Relaxed structures from a DFT study of these cases:
- an O vacancy with added Cl near the interface of amorphous SiO2 on amorphous InGaZnO4
- an O vacancy near the interface of amorphous SiO2 on amorphous InGaZnO4

They can include metastable forms and reference structures, such as a clean host or a free molecule. Learned potentials proposed many of the starting structures, and made any amorphous part.

A periodic cell (ClGa20In20O149Si35Zn20, charge +1), relaxed in r2SCAN:
245
Lattice="11 0 0 0 11 0 0 0 26.3236" pbc="T T T"
O 6.889 4.541 0.01
O 4.751 10.29 0.046
Si 9.314 10.081 0.102
O 7.623 9.972 0.186
O 9.775 0.555 0.404
O 6.716 1.892 0.416
Zn 0.471 5.796 0.513
O 1.556 7.492 0.508
Zn 8.845 2.144 0.566
O 4.64 3.766 0.556
Ga 6.272 0.154 0.722
O 2.166 2.508 0.691
O 2.101 10.418 0.803
In 5.41 5.8 0.93
O 9.571 6.049 0.945
O 6.631 7.482 1.149
O 10.003 9.058 1.186
Zn 3.019 3.874 1.943
In 8.63 7.569 1.857
Ga 0.922 8.742 1.873
O 9.046 3.302 2.09
O 1.089 4.757 2.134
In 1.913 1.021 2.163
O 6.051 10.773 2.489
O 4.308 5.415 2.686
Zn 4.628 9.367 2.706
Ga 10.691 3.652 2.779
O 2.736 8.459 2.834
O 5.971 2.865 3.136
O 10.979 7.513 3.083
O 0.727 10.245 3.137
O 0.424 2.039 3.228
O 3.525 10.934 3.316
O 3.121 2.525 3.399
Zn 7.846 2.594 3.379
O 8.141 8.543 3.621
Zn 3.681 6.987 3.741
Ga 5.56 4.523 3.804
Zn 0.84 5.929 3.799
Zn 7.47 10.318 3.8
O 7.019 5.653 3.878
In 5.065 1.198 3.987
O 8.532 0.923 4.108
Ga 2.259 9.861 4.128
O 5.136 8.229 4.311
O 10.359 4.605 4.402
In 10.612 0.647 4.553
In 9.936 8.225 4.75
Zn 6.85 7.42 4.821
O 2.403 6.152 4.94
Ga 2.537 2.187 5.129
O 6.272 10.893 5.285
O 1.674 0.547 5.36
In 8.422 4.985 5.355
O 7.312 3.228 5.508
O 4.773 4.605 5.467
O 2.58 9.048 5.71
O 10.061 10.001 5.721
O 4.218 1.79 5.844
O 8.572 6.998 5.851
Zn 5.141 9.314 5.994
O 0.157 7.153 6.116
In 7.938 1.277 6.226
O 10.115 1.93 6.192
O 1.823 3.565 6.157
Zn 10.874 3.73 6.17
Ga 3.143 4.938 6.326
Ga 1.916 7.483 6.376
Ga 5.668 3.591 6.777
O 6.229 7.969 7.083
In 2.025 10.53 7.235
O 9.526 4.823 7.256
O 2.962 6.416 7.438
O 6.196 1.912 7.5
Ga 9.961 6.707 7.482
Ga 4.601 0.969 7.588
Zn 9.952 9.977 7.641
O 4.298 10.132 7.557
O 6.646 4.929 7.704
O 3.944 3.875 7.817
O 7.941 10.743 7.826
Ga 7.481 8.902 8.022
O 2.823 1.238 8.149
Zn 10.498 1.793 8.186
O 1.533 8.737 8.208
O 8.632 2.259 8.348
O 9.211 8.254 8.268
O 0.302 0.073 8.419
Ga 2.481 2.985 8.504
Zn 5.741 6.555 8.487
Ga 7.977 3.991 8.614
O 0.678 3.292 8.849
O 0.295 6.279 8.809
Ga 7.218 1.153 9.156
In 2.219 7.123 9.319
O 5.258 0.723 9.554
Ga 10.786 4.742 9.62
O 4.343 7.596 9.614
In 4.799 9.634 9.684
O 6.843 9.01 9.759
O 6.824 3.069 9.906
O 8.951 4.927 9.894
Zn 0.838 9.603 9.92
Zn 5.027 2.737 10.297
O 3.108 2.712 10.352
O 6.373 6.168 10.485
Cl 3.325 5.297 10.569
O 2.899 9.986 10.729
O 7.819 0.566 10.83
O 10.366 10.298 10.925
In 8.406 9.515 11.046
O 1.367 7.994 11.125
In 2.848 0.891 11.215
Ga 7.986 5.807 11.237
O 9.716 2.51 11.441
O 0.386 4.917 11.377
Ga 4.943 6.816 11.392
Zn 1.894 3.709 11.634
O 8.967 7.3 11.724
In 7.69 2.481 11.786
Ga 10.471 0.897 11.855
O 1.161 1.727 12.083
O 4.79 8.514 12.136
O 5.596 2.382 12.213
In 0.153 6.874 12.381
O 7.672 4.523 12.559
Zn 10.224 3.911 12.662
In 2.704 8.816 12.784
O 7.614 9.484 12.995
O 4.614 5.691 13.067
O 3.494 1.131 13.211
O 2.199 6.785 13.399
O 9.92 0.074 13.459
Si 5.049 1.527 13.526
O 2.465 4.09 13.472
Ga 5.766 9.193 13.614
O 5.883 0.139 13.651
O 10.135 5.561 13.702
Zn 8.543 7.87 13.656
O 10.436 8.39 13.726
O 1.383 10.164 13.69
Zn 7.883 0.182 13.945
In 6.066 4.272 13.933
Si 3.146 5.541 13.871
O 8.17 2.099 14.061
Si 10.859 9.896 14.143
In 1.814 2.108 14.182
O 10.786 2.773 14.182
O 6.624 7.686 14.417
O 4.064 9.173 14.563
O 5.181 2.591 14.702
Si 9.411 2.578 15.031
Si 9.73 5.476 15.268
O 3.467 5.561 15.458
O 8.654 6.691 15.526
O 9.019 4.058 15.587
O 6.391 5.288 15.621
Si 6.993 6.741 15.696
O 10.432 10.06 15.72
O 2.049 2.065 16.141
O 0.055 5.662 16.142
Si 4.038 9.681 16.119
O 9.713 1.567 16.248
O 5.396 10.553 16.268
O 7.911 10.762 16.398
O 2.744 10.554 16.5
Si 9.523 0.012 16.657
Si 3.616 5.07 17.004
O 4.417 3.688 17.072
O 6.612 7.462 17.078
Si 6.527 0.145 17.237
Si 2.464 0.988 17.242
O 4.172 8.475 17.17
O 6.319 1.741 17.398
O 2.115 4.919 17.612
Si 0.609 5.499 17.645
O 4.461 6.085 17.949
Si 5.223 7.5 17.919
Si 4.986 2.496 17.976
O 3.808 1.385 18.072
O 9.892 10.756 18.193
O 1.281 0.835 18.327
O 0.608 6.995 18.272
O 10.606 4.543 18.488
O 6.508 10.465 18.702
Si 10.883 0.683 19.098
O 10.07 2.068 19.277
O 5.399 3.083 19.431
O 5.711 8.048 19.37
O 2.628 8.115 19.607
Si 1.191 7.373 19.719
Si 10.343 3.577 19.759
Si 5.885 9.586 19.91
O 4.365 9.981 20.329
O 3.125 3.936 20.409
O 0.162 0.007 20.525
O 1.396 6.002 20.534
O 0.193 8.371 20.509
O 0.656 3.502 20.683
Si 4.707 3.834 20.672
O 9.113 4.126 20.681
O 5.213 5.367 20.856
Si 3.344 8.851 20.87
Si 1.798 4.544 21.076
O 6.755 9.77 21.247
Si 0.6 9.702 21.355
O 2.186 9.627 21.686
O 4.048 7.686 21.77
O 4.967 3.007 22.034
Si 5.004 6.414 22.072
Si 8.824 3.96 22.267
O 6.483 6.945 22.398
O 7.545 3.019 22.513
O 1.95 4.708 22.668
O 8.893 8.016 22.847
O 10.859 9.744 22.768
Si 6.778 10.358 22.778
O 6.092 0.821 22.871
Si 6.12 2.42 22.997
O 10.167 3.41 22.975
O 8.534 5.391 23.033
O 8.361 10.591 23.095
Si 7.841 6.865 23.224
O 4.384 5.574 23.341
Si 9.439 9.441 23.425
O 6.108 9.353 23.829
Si 2.935 5.048 23.888
O 5.795 2.882 24.52
Si 10.572 3.416 24.547
O 2.358 6.321 24.731
O 0.744 2.331 24.788
O 2.985 3.674 24.761
O 7.554 6.903 24.831
O 9.676 9.378 25.012
O 2.99 0.902 25.109
O 10.908 4.906 25.142
O 2.837 9.072 25.059
O 9.131 3.149 25.287
Si 2.251 2.354 25.399
In 8.707 5.243 25.612
In 6.179 8.448 25.631
Si 2.758 7.564 25.697
Si 3.151 10.459 25.882
Si 5.951 3.212 26.094
O 4.308 7.271 26.18

A periodic cell (ClGa20In20O149Si35Zn20, charge +2, net moment 1 μB), relaxed in r2SCAN:
245
Lattice="11 0 0 0 11 0 0 0 26.3236" pbc="T T T"
Si 9.322 10.079 0.115
O 4.735 10.267 0.094
O 7.63 9.951 0.201
O 6.723 1.875 0.426
O 9.775 0.542 0.486
Zn 0.458 5.785 0.502
O 1.557 7.47 0.516
Zn 8.842 2.136 0.552
O 4.65 3.735 0.569
Ga 6.277 0.136 0.726
O 2.163 2.482 0.709
O 2.08 10.387 0.82
In 5.406 5.781 0.892
O 9.555 6.033 0.952
O 6.594 7.484 1.16
O 10.009 9.033 1.185
In 8.598 7.569 1.825
Zn 3.03 3.846 1.931
Ga 0.921 8.741 1.851
O 9.06 3.271 2.107
O 1.084 4.721 2.12
In 1.908 0.999 2.175
O 6.064 10.775 2.504
O 4.322 5.392 2.671
Zn 4.646 9.359 2.686
Ga 10.704 3.612 2.788
O 2.76 8.444 2.83
O 0.018 7.508 3.092
O 5.994 2.84 3.176
O 0.732 10.228 3.156
O 0.452 2.021 3.286
O 3.527 10.923 3.331
O 3.136 2.528 3.43
Zn 7.858 2.527 3.359
O 8.146 8.527 3.619
Zn 0.841 5.895 3.74
Zn 3.715 6.969 3.692
Ga 5.556 4.506 3.792
Zn 7.478 10.301 3.804
O 7.016 5.624 3.908
In 5.062 1.181 4.007
Ga 2.272 9.822 4.117
O 8.553 0.901 4.159
O 5.14 8.22 4.321
O 10.396 4.55 4.436
In 10.633 0.618 4.59
In 9.944 8.211 4.735
Zn 6.859 7.404 4.838
O 2.431 6.07 4.884
Ga 2.554 2.178 5.151
In 8.443 4.947 5.331
O 6.281 10.883 5.293
O 1.694 0.544 5.388
O 4.778 4.565 5.475
O 7.319 3.184 5.58
O 2.524 9.012 5.716
O 10.083 9.972 5.747
O 8.594 6.965 5.837
O 4.24 1.811 5.886
Zn 5.154 9.309 6
O 0.161 7.14 6.112
Zn 10.893 3.709 6.23
Ga 1.935 7.376 6.215
In 7.924 1.215 6.266
O 10.129 1.898 6.262
O 1.878 3.533 6.286
Ga 3.19 4.924 6.347
Ga 5.717 3.528 6.727
O 6.25 7.962 7.067
In 2.022 10.505 7.234
O 9.5 4.802 7.252
O 2.949 6.424 7.406
Ga 9.949 6.69 7.466
O 4.267 10.107 7.544
Ga 4.551 0.937 7.641
O 6.154 1.853 7.557
O 6.595 4.907 7.722
Zn 9.964 9.933 7.665
O 4.003 3.875 7.932
O 7.938 10.728 7.852
Ga 7.482 8.901 8.036
O 2.777 1.229 8.17
Zn 10.41 1.789 8.268
O 9.207 8.23 8.261
O 1.481 8.855 8.349
O 0.261 0.104 8.43
O 8.567 2.259 8.383
Ga 2.402 2.982 8.454
Zn 5.738 6.583 8.472
Ga 7.975 4.013 8.604
O 0.606 3.298 8.828
O 0.302 6.266 8.773
Ga 7.074 1.205 9.197
In 2.185 7.17 9.278
O 5.141 0.649 9.628
Ga 10.766 4.765 9.632
O 4.335 7.566 9.584
In 4.787 9.571 9.74
Zn 4.928 3.619 9.818
O 6.851 8.953 9.775
O 6.733 3.12 9.891
O 8.93 4.965 9.872
Zn 0.886 9.716 10.011
O 3.146 2.879 10.264
O 6.3 6.057 10.496
Cl 3.204 5.416 10.673
O 7.729 0.563 10.815
O 2.892 10.087 10.798
O 10.349 10.39 10.885
In 3.3 1.039 11.084
O 1.348 8.062 11.117
In 8.418 9.521 11.052
Ga 7.968 5.828 11.233
O 9.697 2.496 11.415
O 0.355 4.921 11.38
Ga 4.938 6.816 11.445
Zn 1.827 3.64 11.627
O 8.947 7.321 11.705
In 7.645 2.485 11.77
Ga 10.585 0.958 11.885
O 1.309 1.695 11.975
O 4.824 8.55 12.096
O 5.621 2.459 12.306
In 0.209 6.88 12.405
Zn 10.119 3.949 12.645
O 7.742 4.525 12.55
In 2.721 8.931 12.782
O 7.654 9.496 13.002
O 4.634 5.693 13.07
O 3.569 1.097 13.184
O 9.944 0.088 13.432
O 2.471 4.104 13.44
O 2.238 6.828 13.365
Si 5.095 1.534 13.579
Ga 5.792 9.213 13.61
O 5.94 0.145 13.659
O 10.165 5.589 13.702
Zn 8.565 7.868 13.658
O 10.456 8.414 13.689
O 1.388 10.217 13.746
In 6.069 4.215 13.914
Si 3.147 5.55 13.858
Zn 7.922 0.197 13.97
In 1.855 2.055 14.107
O 8.186 2.118 14.052
O 10.799 2.746 14.086
Si 10.86 9.914 14.151
O 6.626 7.68 14.373
O 4.085 9.203 14.541
O 5.18 2.562 14.788
Si 9.454 2.578 14.997
Si 9.75 5.496 15.267
O 3.452 5.578 15.447
O 8.651 6.698 15.497
O 9.08 4.057 15.566
O 6.407 5.274 15.572
Si 6.985 6.734 15.66
O 10.386 10.041 15.711
O 2.057 2.075 16.072
Si 4.041 9.705 16.108
O 9.762 1.565 16.211
O 0.059 5.715 16.151
O 5.399 10.574 16.266
O 7.908 10.805 16.394
O 2.742 10.573 16.476
Si 9.522 0.027 16.657
Si 3.601 5.087 16.997
O 6.593 7.459 17.034
O 4.415 3.716 17.071
O 4.165 8.492 17.149
Si 6.524 0.172 17.242
Si 2.458 1.017 17.2
O 6.317 1.765 17.409
O 2.104 4.928 17.609
Si 0.605 5.522 17.654
O 4.444 6.107 17.937
Si 5.215 7.514 17.897
O 3.795 1.411 18.044
Si 4.977 2.518 17.97
O 9.892 10.776 18.191
O 1.264 0.884 18.274
O 0.614 7.01 18.293
O 10.592 4.566 18.486
O 6.512 10.482 18.702
Si 10.89 0.713 19.082
O 10.059 2.088 19.272
O 5.718 8.06 19.344
O 5.384 3.096 19.432
O 2.635 8.117 19.627
Si 1.191 7.389 19.742
Si 10.332 3.595 19.755
Si 5.89 9.59 19.903
O 4.373 9.986 20.333
O 3.119 3.968 20.407
O 0.203 0.038 20.502
O 0.195 8.399 20.515
O 1.379 6.024 20.575
O 0.648 3.517 20.676
Si 4.699 3.852 20.671
O 9.107 4.144 20.689
O 5.218 5.38 20.866
Si 3.351 8.862 20.884
Si 1.787 4.556 21.081
O 6.759 9.753 21.247
Si 0.611 9.733 21.35
O 2.193 9.64 21.701
O 4.059 7.7 21.789
O 4.954 3.025 22.037
Si 5.004 6.42 22.084
Si 8.821 3.966 22.271
O 6.484 6.946 22.428
O 7.536 3.036 22.523
O 1.943 4.677 22.681
O 6.081 0.825 22.835
O 10.849 9.791 22.753
Si 6.766 10.36 22.769
O 8.902 8.028 22.872
Si 6.109 2.421 22.983
O 10.162 3.402 22.975
O 8.543 5.395 23.062
O 8.342 10.598 23.11
Si 7.85 6.874 23.238
O 4.376 5.573 23.351
Si 9.443 9.466 23.425
O 6.082 9.379 23.839
Si 2.931 5.031 23.89
O 5.785 2.85 24.521
Si 10.572 3.402 24.543
O 2.341 6.3 24.736
O 0.741 2.318 24.802
O 2.983 3.664 24.783
O 7.561 6.914 24.85
O 9.702 9.422 25.014
O 2.986 0.883 25.136
O 10.9 4.893 25.145
O 2.83 9.057 25.07
O 9.131 3.134 25.286
Si 2.249 2.339 25.409
In 8.708 5.233 25.594
In 6.166 8.441 25.617
Si 2.749 7.543 25.692
Si 3.14 10.438 25.899
Si 5.954 3.188 26.086
O 4.303 7.252 26.167
O 6.889 4.523 26.319

A periodic cell (ClGa20In20O149Si35Zn20, charge +3), relaxed in r2SCAN:
245
Lattice="11 0 0 0 11 0 0 0 26.3236" pbc="T T T"
Si 9.301 10.082 0.108
O 4.72 10.258 0.11
O 7.614 9.956 0.188
O 6.72 1.877 0.428
O 9.746 0.545 0.517
Zn 0.453 5.785 0.502
O 1.547 7.467 0.513
Zn 8.825 2.147 0.58
O 4.65 3.738 0.572
Ga 6.264 0.139 0.722
O 2.166 2.485 0.711
O 2.058 10.381 0.819
In 5.402 5.782 0.886
O 9.543 6.018 0.95
O 6.587 7.486 1.159
O 9.994 9.035 1.172
In 8.588 7.564 1.821
Ga 0.921 8.746 1.843
Zn 3.025 3.851 1.93
O 9.044 3.269 2.137
O 1.075 4.727 2.122
In 1.898 1 2.172
O 6.058 10.78 2.502
O 4.312 5.4 2.667
Zn 4.636 9.362 2.665
Ga 10.702 3.623 2.799
O 2.757 8.448 2.824
O 0.007 7.511 3.08
O 5.98 2.847 3.174
O 0.723 10.226 3.161
O 0.427 2.015 3.266
O 3.518 10.928 3.321
O 3.118 2.533 3.433
Zn 7.84 2.545 3.405
O 8.143 8.535 3.611
Zn 0.839 5.909 3.745
Zn 3.708 6.975 3.693
Ga 5.546 4.518 3.786
Zn 7.469 10.304 3.799
O 7.013 5.627 3.906
In 5.053 1.183 3.998
Ga 2.268 9.824 4.112
O 8.54 0.902 4.161
O 5.14 8.226 4.313
O 10.395 4.556 4.443
In 10.628 0.622 4.592
In 9.943 8.222 4.727
Zn 6.857 7.411 4.83
O 2.424 6.088 4.892
Ga 2.555 2.183 5.158
In 8.439 4.956 5.334
O 6.276 10.884 5.289
O 1.686 0.554 5.39
O 4.773 4.569 5.47
O 7.322 3.181 5.566
O 2.538 9.023 5.712
O 10.057 9.981 5.746
O 8.589 6.975 5.828
O 4.243 1.813 5.885
Zn 5.142 9.304 5.994
O 0.157 7.152 6.108
Zn 10.889 3.713 6.236
Ga 1.93 7.398 6.238
In 7.924 1.213 6.273
O 10.116 1.905 6.26
O 1.878 3.537 6.295
Ga 3.184 4.938 6.338
Ga 5.71 3.526 6.717
O 6.249 7.965 7.065
In 2.022 10.511 7.235
O 9.494 4.811 7.252
O 2.956 6.429 7.408
Ga 9.952 6.698 7.465
O 4.276 10.108 7.541
Ga 4.558 0.938 7.639
O 6.158 1.857 7.556
O 6.593 4.902 7.715
Zn 9.974 9.93 7.666
O 4.006 3.877 7.927
O 7.929 10.735 7.865
Ga 7.481 8.904 8.037
O 2.786 1.229 8.178
Zn 10.412 1.777 8.263
O 9.206 8.233 8.261
O 1.48 8.834 8.315
O 0.269 0.099 8.433
O 8.572 2.262 8.393
Ga 2.399 2.987 8.439
Zn 5.731 6.579 8.46
Ga 7.973 4.015 8.602
O 0.603 3.295 8.822
O 0.302 6.264 8.77
Ga 7.075 1.198 9.2
In 2.186 7.17 9.278
O 5.146 0.645 9.63
Ga 10.763 4.763 9.622
O 4.339 7.562 9.583
In 4.791 9.567 9.736
Zn 4.926 3.631 9.793
O 6.855 8.952 9.779
O 6.729 3.113 9.895
O 8.928 4.963 9.872
Zn 0.884 9.709 9.993
O 3.145 2.883 10.257
O 6.298 6.047 10.496
Cl 3.2 5.417 10.671
O 7.734 0.57 10.828
O 2.884 10.073 10.778
O 10.349 10.373 10.892
In 3.268 1.029 11.042
O 1.343 8.055 11.113
In 8.421 9.516 11.052
Ga 7.969 5.832 11.229
O 9.707 2.494 11.418
O 0.344 4.915 11.377
Ga 4.936 6.815 11.438
Zn 1.828 3.642 11.613
O 8.938 7.326 11.714
In 7.655 2.495 11.764
Ga 10.583 0.943 11.88
O 1.302 1.69 11.965
O 4.819 8.551 12.092
O 5.644 2.5 12.348
In 0.208 6.88 12.402
Zn 10.121 3.948 12.645
O 7.763 4.528 12.551
In 2.712 8.927 12.771
O 7.649 9.495 13.015
O 3.573 1.093 13.144
O 4.629 5.692 13.066
O 9.931 0.085 13.434
O 2.465 4.101 13.43
O 2.234 6.827 13.363
Si 5.085 1.528 13.575
Ga 5.777 9.209 13.609
O 5.941 0.147 13.653
O 10.178 5.581 13.702
Zn 8.56 7.869 13.667
O 10.446 8.413 13.688
O 1.377 10.218 13.736
In 6.06 4.214 13.893
Si 3.141 5.547 13.854
Zn 7.919 0.201 13.97
In 1.854 2.051 14.084
O 8.175 2.118 14.056
O 10.79 2.742 14.08
Si 10.853 9.912 14.154
O 6.62 7.665 14.354
O 4.078 9.206 14.536
O 5.144 2.563 14.786
Si 9.447 2.577 14.999
Si 9.753 5.492 15.267
O 3.449 5.57 15.441
O 8.645 6.695 15.477
O 9.077 4.057 15.563
O 6.406 5.261 15.556
Si 6.98 6.724 15.651
O 10.383 10.039 15.712
O 2.08 2.076 16.048
Si 4.035 9.704 16.108
O 9.762 1.564 16.207
O 0.052 5.719 16.157
O 5.394 10.572 16.258
O 7.903 10.807 16.382
O 2.736 10.573 16.472
Si 9.517 0.026 16.657
Si 3.592 5.082 16.993
O 6.58 7.451 17.018
O 4.421 3.717 17.066
O 4.158 8.489 17.145
Si 6.52 0.17 17.237
Si 2.454 1.019 17.192
O 6.309 1.762 17.402
O 2.096 4.914 17.602
Si 0.6 5.52 17.661
O 4.434 6.104 17.931
Si 5.207 7.51 17.894
O 3.785 1.415 18.039
Si 4.974 2.518 17.973
O 1.239 0.911 18.241
O 9.881 10.779 18.192
O 0.62 7.008 18.295
O 10.586 4.567 18.491
O 6.51 10.478 18.694
Si 10.88 0.723 19.076
O 10.045 2.092 19.277
O 5.719 8.056 19.334
O 5.377 3.095 19.434
O 2.637 8.11 19.633
Si 1.19 7.388 19.747
Si 10.323 3.6 19.763
Si 5.887 9.587 19.896
O 4.371 9.983 20.324
O 3.11 3.974 20.398
O 0.228 0.047 20.485
O 0.195 8.407 20.511
O 1.367 6.024 20.584
O 0.639 3.516 20.683
Si 4.689 3.856 20.67
O 9.1 4.151 20.699
O 5.212 5.382 20.864
Si 3.352 8.861 20.886
Si 1.78 4.555 21.083
O 6.754 9.748 21.241
Si 0.616 9.741 21.342
O 2.195 9.64 21.703
O 4.065 7.705 21.793
O 4.939 3.03 22.038
Si 5.005 6.422 22.084
Si 8.811 3.968 22.278
O 6.488 6.943 22.425
O 7.521 3.048 22.533
O 1.944 4.668 22.683
O 10.841 9.813 22.738
O 6.069 0.828 22.82
Si 6.755 10.364 22.759
O 8.906 8.035 22.875
Si 6.094 2.422 22.979
O 10.145 3.39 22.987
O 8.546 5.397 23.084
O 8.331 10.605 23.102
Si 7.851 6.883 23.238
O 4.377 5.577 23.354
Si 9.44 9.481 23.412
O 6.072 9.386 23.835
Si 2.934 5.027 23.888
O 5.771 2.837 24.522
Si 10.576 3.391 24.546
O 2.333 6.289 24.739
O 0.746 2.314 24.805
O 2.988 3.661 24.785
O 7.56 6.929 24.852
O 9.704 9.458 25.003
O 2.986 0.878 25.143
O 10.89 4.891 25.141
O 2.82 9.052 25.07
O 9.147 3.126 25.319
Si 2.256 2.337 25.411
In 8.699 5.238 25.573
In 6.15 8.442 25.611
Si 2.741 7.537 25.688
Si 3.127 10.431 25.901
Si 5.948 3.187 26.082
O 4.295 7.251 26.164
O 6.888 4.522 26.307

A periodic cell (ClGa20In20O149Si35Zn20, net moment 1 μB), relaxed in r2SCAN:
245
Lattice="11 0 0 0 11 0 0 0 26.3236" pbc="T T T"
O 4.756 10.313 0.03
Si 9.309 10.084 0.099
O 7.619 9.984 0.167
O 9.772 0.559 0.395
O 6.727 1.905 0.415
Zn 0.462 5.802 0.539
O 1.538 7.504 0.493
Zn 8.85 2.151 0.585
O 4.642 3.759 0.564
Ga 6.275 0.168 0.721
O 2.161 2.529 0.703
O 2.107 10.453 0.796
In 5.395 5.81 0.929
O 9.562 6.047 0.962
O 6.629 7.486 1.146
O 9.986 9.057 1.185
In 8.623 7.566 1.89
Ga 0.898 8.732 1.885
Zn 2.993 3.896 1.962
O 9.027 3.3 2.119
In 1.906 1.031 2.175
O 1.068 4.765 2.156
O 6.056 10.781 2.483
O 4.28 5.418 2.679
Zn 4.635 9.365 2.694
Ga 10.68 3.647 2.801
O 2.717 8.462 2.808
O 10.953 7.506 3.088
O 0.722 10.249 3.131
O 0.401 2.026 3.225
O 5.969 2.864 3.152
O 3.526 10.94 3.307
Zn 7.838 2.547 3.399
O 3.106 2.551 3.428
Zn 3.655 7 3.736
O 8.131 8.536 3.657
Ga 5.531 4.527 3.792
Zn 7.446 10.305 3.816
O 6.996 5.642 3.899
Zn 0.805 5.931 3.85
In 5.059 1.196 4
O 8.536 0.891 4.149
Ga 2.258 9.852 4.105
O 5.122 8.225 4.289
O 10.371 4.56 4.45
In 10.621 0.642 4.583
In 9.929 8.218 4.78
O 2.398 6.157 4.946
Zn 6.828 7.409 4.867
Ga 2.561 2.213 5.163
In 8.41 4.95 5.343
O 6.238 10.884 5.286
O 1.701 0.578 5.351
O 4.748 4.592 5.468
O 7.284 3.178 5.557
O 2.577 9.041 5.683
O 10.207 9.966 5.771
O 4.258 1.86 5.882
O 8.571 6.965 5.862
Zn 5.09 9.311 5.976
O 0.153 7.072 6.098
O 10.115 1.899 6.244
Zn 10.868 3.696 6.247
In 7.933 1.227 6.273
O 1.87 3.562 6.291
Ga 3.146 4.993 6.309
Ga 1.883 7.518 6.433
Ga 5.66 3.512 6.715
O 6.206 7.947 7.032
In 1.97 10.523 7.207
O 9.469 4.79 7.266
O 2.97 6.415 7.457
Ga 9.938 6.675 7.474
O 4.251 10.109 7.55
Ga 4.539 0.936 7.636
O 6.15 1.836 7.558
O 6.581 4.892 7.698
Zn 9.944 9.934 7.691
O 7.94 10.695 7.819
O 4.01 3.866 7.935
Ga 7.463 8.87 7.994
O 2.764 1.243 8.12
O 1.51 8.7 8.133
Zn 10.422 1.735 8.268
O 9.187 8.209 8.269
O 8.561 2.234 8.383
Ga 2.389 2.993 8.423
Zn 5.687 6.556 8.433
O 0.298 0.044 8.455
Ga 7.969 3.997 8.579
O 0.592 3.28 8.814
O 0.284 6.246 8.794
Ga 7.059 1.209 9.197
In 2.171 7.143 9.328
O 5.104 0.658 9.632
Ga 10.754 4.731 9.633
O 4.327 7.552 9.602
O 6.827 8.941 9.736
In 4.775 9.566 9.687
Zn 4.905 3.618 9.783
O 6.713 3.125 9.88
O 8.92 4.913 9.886
Zn 0.927 9.731 9.993
O 3.114 2.861 10.249
O 6.31 6.056 10.499
Cl 3.235 5.386 10.704
O 7.7 0.566 10.807
O 2.873 10.066 10.755
O 10.343 10.333 10.912
In 8.404 9.534 10.981
In 3.308 1.019 11.06
O 1.355 8.036 11.117
Ga 7.971 5.802 11.233
O 9.706 2.471 11.438
O 0.363 4.897 11.379
Ga 4.947 6.819 11.431
Zn 1.824 3.609 11.618
In 7.646 2.492 11.73
O 8.968 7.281 11.704
Ga 10.578 0.912 11.857
O 1.305 1.659 11.984
O 4.81 8.541 12.11
O 5.635 2.464 12.329
In 0.183 6.866 12.379
O 7.736 4.51 12.56
Zn 10.141 3.917 12.654
In 2.709 8.895 12.761
O 7.641 9.483 12.941
O 4.634 5.693 13.093
O 3.58 1.078 13.17
O 2.477 4.08 13.444
O 2.222 6.803 13.378
O 9.972 0.085 13.458
Si 5.1 1.527 13.584
Zn 8.56 7.872 13.616
Ga 5.798 9.213 13.595
O 5.949 0.14 13.676
O 10.171 5.562 13.708
O 10.453 8.393 13.706
Zn 7.945 0.201 13.836
O 1.404 10.178 13.773
In 6.058 4.194 13.903
Si 3.142 5.533 13.857
In 1.856 2.023 14.09
O 8.195 2.103 14.067
O 10.817 2.74 14.126
Si 10.868 9.89 14.161
O 6.653 7.706 14.401
O 4.094 9.196 14.547
O 5.165 2.545 14.805
Si 9.46 2.557 15.009
Si 9.751 5.472 15.264
O 3.434 5.565 15.456
O 8.661 6.673 15.517
O 9.085 4.036 15.59
O 6.398 5.273 15.558
Si 7 6.723 15.658
O 10.399 10.019 15.728
O 2.076 2.049 16.063
Si 4.054 9.694 16.105
O 9.761 1.547 16.233
O 0.065 5.69 16.151
O 5.397 10.579 16.285
O 7.918 10.771 16.448
O 2.75 10.547 16.502
Si 9.528 0.005 16.663
Si 3.602 5.082 16.998
O 4.418 3.715 17.085
O 6.613 7.426 17.053
O 4.186 8.481 17.149
Si 6.533 0.168 17.249
Si 2.474 1.003 17.196
O 6.333 1.763 17.419
O 2.108 4.923 17.631
Si 0.606 5.511 17.65
O 4.442 6.102 17.947
Si 5.229 7.5 17.896
O 3.808 1.402 18.045
Si 4.987 2.511 17.967
O 9.922 10.757 18.199
O 1.288 0.888 18.287
O 0.604 7.005 18.284
O 10.599 4.56 18.496
O 6.5 10.491 18.718
Si 10.91 0.703 19.079
O 10.078 2.076 19.278
O 5.719 8.057 19.348
O 5.387 3.083 19.436
O 2.625 8.124 19.613
Si 1.185 7.388 19.727
Si 10.341 3.585 19.761
Si 5.884 9.588 19.905
O 4.366 9.98 20.337
O 3.122 3.963 20.414
O 0.221 0.034 20.506
O 0.19 8.395 20.509
O 1.383 6.024 20.556
O 0.652 3.52 20.689
Si 4.704 3.842 20.673
O 9.107 4.122 20.685
O 5.227 5.368 20.859
Si 3.346 8.851 20.876
Si 1.792 4.563 21.083
O 6.754 9.761 21.246
Si 0.611 9.724 21.351
O 2.191 9.62 21.704
O 4.053 7.683 21.767
O 4.957 3.014 22.036
Si 5.013 6.416 22.073
Si 8.82 3.964 22.272
O 6.489 6.954 22.398
O 7.537 3.029 22.522
O 1.948 4.713 22.675
O 8.902 8.029 22.839
O 10.849 9.784 22.752
Si 6.769 10.358 22.773
O 6.085 0.824 22.852
Si 6.11 2.422 22.996
O 10.159 3.416 22.985
O 8.537 5.403 23.022
O 8.35 10.599 23.096
Si 7.85 6.878 23.222
O 4.388 5.578 23.341
Si 9.439 9.457 23.421
O 6.098 9.356 23.823
Si 2.932 5.071 23.891
O 5.781 2.869 24.521
Si 10.573 3.435 24.557
O 2.355 6.36 24.704
O 0.749 2.354 24.792
O 2.981 3.709 24.779
O 7.566 6.921 24.826
O 9.685 9.39 25.005
O 2.998 0.935 25.105
O 10.908 4.928 25.142
O 2.832 9.099 25.058
O 9.138 3.164 25.306
Si 2.254 2.38 25.412
In 8.703 5.259 25.625
In 6.176 8.46 25.635
Si 2.747 7.589 25.692
Si 3.154 10.488 25.88
Si 5.948 3.217 26.093
O 4.295 7.287 26.176
O 6.874 4.558 26.306
